Relaxed structures: Fm-3m Pd(111) on Pm-3m VIr3(111)

4 cells of Pd(111) on 1 of VIr3(111), with [01-1] along [10-1]; the film is strained by −2.5% and −2.5% in the plane and +2.7% along its normal. The learned potential PET-MAD placed the film on the substrate, for up to three pairs of terminations. DFT then relaxed up to 6 Å on each side of the interface, with the rest of the substrate held and the rest of the film rigid, and the same atoms of each slab alone.

The strained slab of Fm-3m Pd(111) alone (Pd24), relaxed in r2SCAN+rVV10:
24
Lattice="5.3735 0 0 -2.6868 4.6536 0 0 0 25.6" pbc="T T F"
Pd 1.378 0.763 7.031
Pd 4.064 0.763 7.03
Pd 0.034 3.09 7.034
Pd 2.721 3.09 7.031
Pd 0.02 1.545 9.343
Pd 2.707 1.546 9.343
Pd -1.323 3.873 9.344
Pd 1.363 3.873 9.342
Pd -1.332 2.324 11.642
Pd 1.355 2.324 11.642
Pd -2.675 4.651 11.641
Pd 0.012 4.651 11.643
Pd 1.348 0.78 13.941
Pd 4.035 0.78 13.941
Pd 0.005 3.107 13.941
Pd 2.691 3.107 13.941
Pd 0.009 1.555 16.227
Pd 2.695 1.555 16.227
Pd -1.335 3.882 16.227
Pd 1.352 3.882 16.227
Pd 0.007 0.006 18.542
Pd 2.694 0.006 18.542
Pd -1.337 2.333 18.542
Pd 1.35 2.333 18.542
